Relaxed crystal structures

YRh4Cd (F-43m), relaxed in r2SCAN:
{"group": "F-43m", "cell": {"a": 7.401}, "sites": [["Y", "4a", 0, 0, 0], ["Rh", "16e", 0.6244, 0.6244, 0.6244], ["Cd", "4c", 0.25, 0.25, 0.25]]}

YRhBi (Pnma), relaxed in r2SCAN:
{"group": "Pnma", "cell": {"a": 7.249, "b": 4.656, "c": 7.973}, "sites": [["Y", "4c", 0.0102, 0.25, 0.6994], ["Rh", "4c", 0.2946, 0.25, 0.42], ["Bi", "4c", 0.189, 0.25, 0.0919]]}

YRhBi (P-62m), relaxed in r2SCAN:
{"group": "P-62m", "cell": {"a": 7.62, "c": 3.982}, "sites": [["Y", "3f", 0.6022, 0, 0], ["Bi", "3g", 0.2672, 0, 0.5], ["Rh", "1a", 0, 0, 0], ["Rh", "2d", "1/3", "2/3", 0.5]]}

YRh2Bi (Fm-3m), relaxed in r2SCAN:
{"group": "Fm-3m", "cell": {"a": 6.733}, "sites": [["Y", "4a", 0, 0, 0], ["Bi", "4b", 0.5, 0.5, 0.5], ["Rh", "8c", 0.25, 0.25, 0.25]]}

YMg2Rh4Bi (P4/mmm), relaxed in r2SCAN:
{"group": "P4/mmm", "cell": {"a": 4.508, "c": 6.604}, "sites": [["Y", "1a", 0, 0, 0], ["Bi", "1c", 0.5, 0.5, 0], ["Mg", "1b", 0, 0, 0.5], ["Mg", "1d", 0.5, 0.5, 0.5], ["Rh", "4i", 0, 0.5, 0.2679]]}

YMgRh4Bi2 (P4/mmm), relaxed in r2SCAN:
{"group": "P4/mmm", "cell": {"a": 4.422, "c": 7.343}, "sites": [["Y", "1a", 0, 0, 0], ["Bi", "1c", 0.5, 0.5, 0], ["Bi", "1b", 0, 0, 0.5], ["Mg", "1d", 0.5, 0.5, 0.5], ["Rh", "4i", 0, 0.5, 0.2634]]}

YMg2Rh5Bi2 (R-3m), relaxed in r2SCAN:
{"group": "R-3m", "cell": {"a": 4.556, "c": 29.362}, "sites": [["Y", "3a", 0, 0, 0], ["Mg", "6c", 0, 0, 0.1933], ["Bi", "6c", 0, 0, 0.4048], ["Rh", "6c", 0, 0, 0.104], ["Rh", "6c", 0, 0, 0.2827], ["Rh", "3b", 0, 0, 0.5]]}

Y2Mg3Rh8Bi3 (Pm-3m), relaxed in r2SCAN:
{"group": "Pm-3m", "cell": {"a": 6.543}, "sites": [["Y", "1a", 0, 0, 0], ["Y", "1b", 0.5, 0.5, 0.5], ["Mg", "3d", 0.5, 0, 0], ["Bi", "3c", 0, 0.5, 0.5], ["Rh", "8g", 0.2475, 0.2475, 0.2475]]}

Y2Mg3Rh8Bi3 (P4/mmm), relaxed in r2SCAN:
{"group": "P4/mmm", "cell": {"a": 6.293, "c": 7.011}, "sites": [["Y", "1a", 0, 0, 0], ["Y", "1c", 0.5, 0.5, 0], ["Bi", "2f", 0, 0.5, 0], ["Bi", "1b", 0, 0, 0.5], ["Mg", "1d", 0.5, 0.5, 0.5], ["Mg", "2e", 0, 0.5, 0.5], ["Rh", "8r", 0.2522, 0.2522, 0.2678]]}
